Relaxed structures from a DFT study of an N dangling bond (backed by two Si) near the interface of Si3N4 on the polar faces of GaN

They can include metastable forms and reference structures, such as a clean host or a free molecule. Learned potentials proposed many of the starting structures, and made any amorphous part.

A reaction's end (Ga75H22N146Si50, charge +1), relaxed in HSE06:
293
Lattice="11.4786 0 0 -0.4415 11.4701 0 -0.2932 -0.2245 23.9293" pbc="T T T"
H 7.22 10.279 0.012
N 10.148 1.215 0.424
N 0.026 6.623 0.536
N 9.179 4.397 0.679
N 1.682 0.421 0.839
N 6.975 1.962 0.806
N 3.83 2.708 0.833
N 0.753 3.557 0.825
N 6.129 4.976 0.754
N 2.159 8.85 0.826
N 10.533 9.627 0.782
N 4.296 11.082 0.77
N 3.051 5.769 0.872
N 8.302 7.35 0.92
N 5.26 8.076 0.891
N 7.408 10.398 0.995
Ga 0.406 1.669 1.349
Ga 8.816 2.509 1.258
Ga 10.133 7.832 1.35
Ga 9.229 10.953 1.318
Ga 5.62 3.227 1.438
Ga 10.956 4.879 1.411
Ga 4.741 6.266 1.416
Ga 1.775 7.023 1.364
Ga 0.835 10.173 1.389
Ga 6.492 0.192 1.476
Ga 3.361 0.893 1.454
Ga 2.564 4.083 1.464
Ga 7.844 5.56 1.457
Ga 3.902 9.323 1.491
Ga 6.996 8.6 1.558
N 8.774 2.491 3.235
N 0.344 1.735 3.323
N 10.96 4.823 3.329
N 1.686 7.082 3.346
N 10.1 7.838 3.308
N 9.21 10.93 3.289
N 6.527 0.202 3.39
N 3.468 0.941 3.398
N 5.656 3.247 3.359
N 2.565 3.993 3.402
N 7.869 5.543 3.372
N 4.811 6.308 3.38
N 3.905 9.359 3.406
N 0.808 10.117 3.357
N 6.996 8.608 3.458
Ga 1.671 0.443 3.987
Ga 10.086 1.225 3.987
Ga 7.006 1.99 3.986
Ga 3.887 2.724 4.034
Ga 0.796 3.501 3.997
Ga 9.205 4.264 3.976
Ga 6.099 5.031 4.025
Ga 3.017 5.8 3.984
Ga -0.058 6.594 4.017
Ga 8.348 7.33 4.019
Ga 2.114 8.854 4.023
Ga 10.526 9.637 3.978
Ga 7.454 10.417 4.012
Ga 5.223 8.076 4.06
Ga 4.329 11.149 4.062
N 10.084 1.218 5.943
N 7.003 1.98 5.931
N 0.803 3.503 5.946
N 9.208 4.263 5.92
N 3.017 5.798 5.942
N 10.521 9.641 5.931
N 1.682 0.451 5.954
N 3.899 2.735 5.973
N 6.11 5.023 5.956
N -0.072 6.575 5.958
N 8.337 7.336 5.954
N 5.222 8.088 5.987
N 2.125 8.868 5.966
N 7.446 10.409 5.953
N 4.339 11.153 5.994
Ga 6.553 0.198 6.608
Ga 3.439 0.958 6.625
Ga 0.374 1.725 6.622
Ga 8.761 2.486 6.591
Ga 5.666 3.239 6.6
Ga 2.571 4.017 6.601
Ga 10.974 4.781 6.59
Ga 7.88 5.545 6.565
Ga 4.777 6.292 6.602
Ga 1.707 7.077 6.595
Ga 10.098 7.87 6.603
Ga 6.998 8.616 6.58
Ga 3.889 9.362 6.615
Ga 0.803 10.144 6.621
Ga 9.21 10.905 6.611
N 8.755 2.49 8.535
N 5.663 3.23 8.542
N 10.987 4.783 8.537
N 7.877 5.557 8.497
N 4.785 6.281 8.544
N 1.713 7.08 8.532
N 10.105 7.897 8.548
N 6.993 8.621 8.519
N 3.889 9.35 8.549
N 6.544 0.188 8.56
N 3.442 0.959 8.573
N 0.384 1.721 8.589
N 2.574 4.011 8.553
N 0.812 10.141 8.587
N 9.21 10.903 8.566
Ga 9.202 4.294 9.131
Ga -0.058 6.593 9.139
Ga 8.331 7.347 9.123
Ga 5.231 8.075 9.143
Ga 10.083 1.221 9.196
Ga 6.989 1.972 9.192
Ga 3.892 2.743 9.218
Ga 0.829 3.508 9.24
Ga 6.125 5.011 9.16
Ga 3.009 5.793 9.201
Ga 2.129 8.851 9.222
Ga 7.44 10.39 9.192
Ga 4.314 11.133 9.181
Ga 1.702 0.435 9.28
Ga 10.542 9.672 9.285
N 8.341 7.369 11.035
N 10.061 1.236 11.133
N 9.197 4.333 11.052
N 6.14 4.976 11.108
N 3.003 5.796 11.144
N -0.062 6.627 11.057
N 5.244 8.038 11.077
N 4.278 11.083 11.114
N 6.991 1.955 11.155
N 3.894 2.749 11.17
N 0.827 3.522 11.232
N 2.143 8.825 11.176
N 7.427 10.387 11.159
N 1.714 0.419 11.257
N 10.55 9.734 11.314
Ga 6.474 0.15 11.718
Ga 8.772 2.557 11.699
Ga 10.959 4.86 11.653
Ga 7.87 5.615 11.717
Ga 4.796 6.242 11.707
Ga 10.088 7.888 11.733
Ga 6.997 8.578 11.706
Ga 3.928 9.271 11.748
Ga 0.352 1.706 11.844
Ga 5.664 3.209 11.775
Ga 1.672 7.044 11.816
Ga 3.486 0.954 11.861
Ga 2.603 4.046 11.922
Ga 9.126 10.994 11.864
Ga 0.927 10.097 12.004
H 3.737 1.105 13.444
H 0.212 1.516 13.388
N 8.947 2.943 13.549
N 6.11 0.007 13.553
N 10.798 5.189 13.587
N 8.085 5.763 13.631
N 5.017 6.085 13.601
N 9.993 7.805 13.63
N 6.982 8.266 13.595
N 1.397 7.122 13.74
N 4.057 8.665 13.741
N 2.95 4.268 13.8
N 9.028 -0.007 13.937
N 5.578 3.12 13.872
H -0.014 4.527 14.007
N 1.568 9.806 13.956
H 6.548 3.376 14.088
Si 9.156 4.563 14.078
Si 8.399 7.403 14.149
H 4.264 9.598 14.124
Si 5.494 7.593 14.192
Si -0.221 6.826 14.263
Si 4.554 4.635 14.358
H 0.458 2.652 14.464
Si 2.382 8.328 14.479
H 9.326 10.968 14.485
Si 5.615 1.333 14.585
Si 6.964 11.174 14.622
Si 8.844 1.71 14.713
N 0.56 3.392 15.161
Si 0.904 10.593 15.249
N 7.266 1.368 15.291
Si 2.18 3.905 15.272
N 1.533 0.799 15.507
N 9.209 4.317 15.744
N 10.681 10.645 15.672
N 4.666 0.465 15.906
N 10.107 1.832 15.91
N 3.374 2.739 15.852
N 5.694 7.638 15.904
N 8.468 7.844 15.857
N 6.592 10.166 15.926
N -0.391 6.775 16.015
N 4.705 4.828 16.09
Si 10.619 3.456 16.171
N 2.807 8.033 16.171
Si -0.088 0.802 16.273
Si 3.03 1.175 16.278
H 9.046 5.105 16.354
N 1.951 5.246 16.408
Si 7.038 8.578 16.433
Si 9.806 7.574 16.895
Si 4.379 7.923 16.897
N 1.293 10.023 16.89
Si 5.274 10.858 16.91
Si 4.539 3.339 16.983
H 6.419 2.049 17.069
Si 3.447 5.39 17.202
Si 0.493 5.744 17.154
Si -0.359 10.193 17.289
N 4.248 9.572 17.522
N 11.067 4.209 17.615
Si 2.514 9.159 17.59
N 5.696 2.356 17.725
N 2.598 1.351 17.926
H 6.805 6.053 17.862
N 10.31 8.907 17.931
N -0.133 0.31 17.996
N 9.401 6.43 18.096
N 4.068 6.693 18.102
N 6.845 0.113 18.169
N 3.511 4.003 18.209
N 7.086 8.761 18.151
H 2.035 0.617 18.327
H 8.786 2.132 18.584
N 0.606 6.739 18.591
Si 7.933 5.995 18.807
Si 2.686 2.726 18.934
Si 7.372 10.355 18.865
Si 10.065 3.888 19.049
Si 5.901 1.267 19.139
N 9.647 2.203 19.12
N 8.358 4.427 19.345
N 2.114 8.844 19.33
Si 10.373 0.681 19.404
Si 10.57 6.512 19.378
N 8.982 10.671 19.478
Si 10.111 9.297 19.625
Si 6.506 8.124 19.714
Si 4.278 6.272 19.816
Si 1.608 7.263 19.931
N 4.986 -0.077 19.955
N 1.32 3.033 19.967
N 3.833 2.282 20.115
N 10.932 4.974 20.08
N 5.438 4.888 20.188
N 2.57 5.86 20.273
N 7.5 6.863 20.261
N 9.899 7.778 20.319
N 4.901 7.92 20.269
N 6.643 9.757 20.313
N 6.418 2.451 20.384
Si 7.115 4.038 20.433
N 2.149 0.317 20.509
Si 1.133 4.659 20.605
N -0.025 9.892 20.578
Si 1.716 10.06 20.565
Si 3.782 0.723 20.797
Si 4.907 3.349 20.761
Si 4.783 9.729 20.79
Si 1.14 1.603 21.04
N 10.999 0.948 21.125
H -0.383 10.701 21.097
N 0.697 7.36 21.548
Si 8.694 7.389 21.47
H 0.151 8.219 21.495
H 7.647 0.93 21.668
N 3.138 9.88 21.664
Si 7.256 10.099 21.912
N 8.355 0.317 22.089
N 7.361 4.281 22.182
N 0.775 4.826 22.318
N 8.207 8.763 22.331
N 4.531 3.613 22.422
N 9.54 6.03 22.363
N 5.527 10.138 22.398
N 4.094 0.935 22.478
Si 9.805 1.265 22.475
N 1.678 2.298 22.534
N 10.116 3.034 22.52
H 5.489 6.126 22.561
Si -0.167 6.232 22.635
Si 8.972 4.401 22.829
Si 5.782 4.728 22.926
Si 4.041 10.807 22.941
Si 3.416 2.397 23.037
Si 0.38 3.35 23.032
H 6.607 1.69 23.719
H 1.92 8.623 23.736
H 10.168 9.384 23.692
H 7.961 7.282 23.841
H 5.005 7.905 23.802
